Relaxed structures: Mg2AgGaSe4

In Mg2AgGaSe4, one Ag atom in 8 was replaced by Cd, Pt or Au. All runs used one cell of 64 atoms, in which the atoms and the lattice relaxed.

Mg2AgGaSe4 (I-42m), relaxed in r2SCAN+SOC:
{"group": "I-42m", "cell": {"a": 6.01, "c": 11.331}, "sites": [["Ag", "2a", 0, 0, 0], ["Ga", "2b", 0, 0, 0.5], ["Mg", "4d", 0, 0.5, 0.25], ["Se", "8i", 0.2318, 0.2318, 0.6232]]}

Cd substituting for Ag in Mg2AgGaSe4 (I-42m), 1 in 8, relaxed in r2SCAN:
{"group": "I-42m", "cell": {"a": 12.037, "c": 22.778}, "sites": [["Ag", "2b", 0, 0, 0.5], ["Ag", "4c", 0, 0.5, 0], ["Ag", "8i", 0.2494, 0.2494, 0.7497], ["Cd", "2a", 0, 0, 0], ["Ga", "4d", 0, 0.5, 0.25], ["Ga", "4e", 0, 0, 0.2508], ["Ga", "8i", 0.2486, 0.2486, 0.5013], ["Mg", "16j", 0, 0.25, 0.3751], ["Mg", "16j", 0.0014, 0.2515, 0.1267], ["Se", "8i", 0.1161, 0.1161, 0.189], ["Se", "8i", 0.1163, 0.1163, 0.6879], ["Se", "8i", 0.1338, 0.1338, 0.9376], ["Se", "8i", 0.134, 0.134, 0.4385], ["Se", "16j", 0.116, 0.3831, 0.3114], ["Se", "16j", 0.1329, 0.3664, 0.0619]]}

Cd substituting for Ag in Mg2AgGaSe4 (I-42m), 1 in 8, relaxed in PBEsol:
{"group": "I-42m", "cell": {"a": 11.932, "c": 22.838}, "sites": [["Ag", "2b", 0, 0, 0.5], ["Ag", "4c", 0, 0.5, 0], ["Ag", "8i", 0.2495, 0.2495, 0.7498], ["Cd", "2a", 0, 0, 0], ["Ga", "4d", 0, 0.5, 0.25], ["Ga", "4e", 0, 0, 0.2508], ["Ga", "8i", 0.2484, 0.2484, 0.5013], ["Mg", "16j", 0.0001, 0.2499, 0.6249], ["Mg", "16j", 0.0017, 0.2517, 0.1268], ["Se", "8i", 0.1177, 0.1177, 0.1898], ["Se", "8i", 0.118, 0.118, 0.6888], ["Se", "8i", 0.1321, 0.1321, 0.4392], ["Se", "8i", 0.1332, 0.1332, 0.9378], ["Se", "16j", 0.1174, 0.3814, 0.3107], ["Se", "16j", 0.1313, 0.3681, 0.0611]]}

Pt substituting for Ag in Mg2AgGaSe4 (I-42m), 1 in 8, spin-polarized, relaxed in r2SCAN:
{"group": "I-42m", "cell": {"a": 12.04, "c": 22.479}, "sites": [["Ag", "2b", 0, 0, 0.5], ["Ag", "4c", 0, 0.5, 0], ["Ag", "8i", 0.2489, 0.2489, 0.2494], ["Ga", "4d", 0, 0.5, 0.25], ["Ga", "4e", 0, 0, 0.2488], ["Ga", "8i", 0.2478, 0.2478, 0.5018], ["Mg", "16j", 0.0004, 0.2474, 0.878], ["Mg", "16j", 0.0015, 0.2501, 0.3735], ["Pt", "2a", 0, 0, 0], ["Se", "8i", 0.1154, 0.1154, 0.6891], ["Se", "8i", 0.1156, 0.1156, 0.1869], ["Se", "8i", 0.1312, 0.1312, 0.9455], ["Se", "8i", 0.1341, 0.1341, 0.4378], ["Se", "16j", 0.114, 0.3813, 0.8119], ["Se", "16j", 0.1319, 0.3649, 0.5625]]}

Pt substituting for Ag in Mg2AgGaSe4 (I-42m), 1 in 8, spin-polarized, relaxed in PBEsol:
{"group": "I-42m", "cell": {"a": 11.94, "c": 22.523}, "sites": [["Ag", "2b", 0, 0, 0.5], ["Ag", "4c", 0, 0.5, 0], ["Ag", "8i", 0.2488, 0.2488, 0.2495], ["Ga", "4d", 0, 0.5, 0.25], ["Ga", "4e", 0, 0, 0.2485], ["Ga", "8i", 0.2469, 0.2469, 0.5019], ["Mg", "16j", 0.0004, 0.2472, 0.8783], ["Mg", "16j", 0.0017, 0.2502, 0.3731], ["Pt", "2a", 0, 0, 0], ["Se", "8i", 0.1169, 0.1169, 0.69], ["Se", "8i", 0.1173, 0.1173, 0.1874], ["Se", "8i", 0.1303, 0.1303, 0.9467], ["Se", "8i", 0.1321, 0.1321, 0.4383], ["Se", "16j", 0.1152, 0.3792, 0.8111], ["Se", "16j", 0.1299, 0.3663, 0.5619]]}

Au substituting for Ag in Mg2AgGaSe4 (I-42m), 1 in 8, relaxed in r2SCAN:
{"group": "I-42m", "cell": {"a": 12.01, "c": 22.677}, "sites": [["Ag", "2b", 0, 0, 0.5], ["Ag", "4c", 0, 0.5, 0], ["Ag", "8i", 0.2497, 0.2497, 0.7503], ["Au", "2a", 0, 0, 0], ["Ga", "4d", 0, 0.5, 0.25], ["Ga", "4e", 0, 0, 0.2503], ["Ga", "8i", 0.2496, 0.2496, 0.0003], ["Mg", "16j", 0.0003, 0.2503, 0.375], ["Mg", "16j", 0.0005, 0.2491, 0.1248], ["Se", "8i", 0.1159, 0.1159, 0.6882], ["Se", "8i", 0.116, 0.116, 0.1889], ["Se", "8i", 0.1329, 0.1329, 0.9391], ["Se", "8i", 0.1346, 0.1346, 0.4385], ["Se", "16j", 0.1154, 0.3837, 0.8118], ["Se", "16j", 0.134, 0.3659, 0.0617]]}

Au substituting for Ag in Mg2AgGaSe4 (I-42m), 1 in 8, relaxed in PBEsol:
{"group": "I-42m", "cell": {"a": 11.905, "c": 22.742}, "sites": [["Ag", "2b", 0, 0, 0.5], ["Ag", "4c", 0, 0.5, 0], ["Ag", "8i", 0.2497, 0.2497, 0.7503], ["Au", "2a", 0, 0, 0], ["Ga", "4d", 0, 0.5, 0.25], ["Ga", "4e", 0, 0, 0.2503], ["Ga", "8i", 0.2498, 0.2498, 0.0002], ["Mg", "16j", 0.0002, 0.2502, 0.375], ["Mg", "16j", 0.0006, 0.2492, 0.1248], ["Se", "8i", 0.1175, 0.1175, 0.689], ["Se", "8i", 0.1176, 0.1176, 0.1895], ["Se", "8i", 0.1316, 0.1316, 0.9397], ["Se", "8i", 0.1329, 0.1329, 0.4391], ["Se", "16j", 0.117, 0.3822, 0.811], ["Se", "16j", 0.1324, 0.3675, 0.0609]]}

Au substituting for Ag in Mg2AgGaSe4 (I-42m), 1 in 8, relaxed in r2SCAN+SOC:
{"group": "I-42m", "cell": {"a": 12.005, "c": 22.687}, "sites": [["Ag", "2b", 0, 0, 0.5], ["Ag", "4c", 0, 0.5, 0], ["Ag", "8i", 0.2496, 0.2496, 0.7503], ["Au", "2a", 0, 0, 0], ["Ga", "4d", 0, 0.5, 0.25], ["Ga", "4e", 0, 0, 0.2504], ["Ga", "8i", 0.2494, 0.2494, 0.0003], ["Mg", "16j", 0.0003, 0.2503, 0.375], ["Mg", "16j", 0.0006, 0.249, 0.1248], ["Se", "8i", 0.1159, 0.1159, 0.6881], ["Se", "8i", 0.116, 0.116, 0.1889], ["Se", "8i", 0.1325, 0.1325, 0.9393], ["Se", "8i", 0.1347, 0.1347, 0.4385], ["Se", "16j", 0.1154, 0.3836, 0.8118], ["Se", "16j", 0.1339, 0.3659, 0.0617]]}
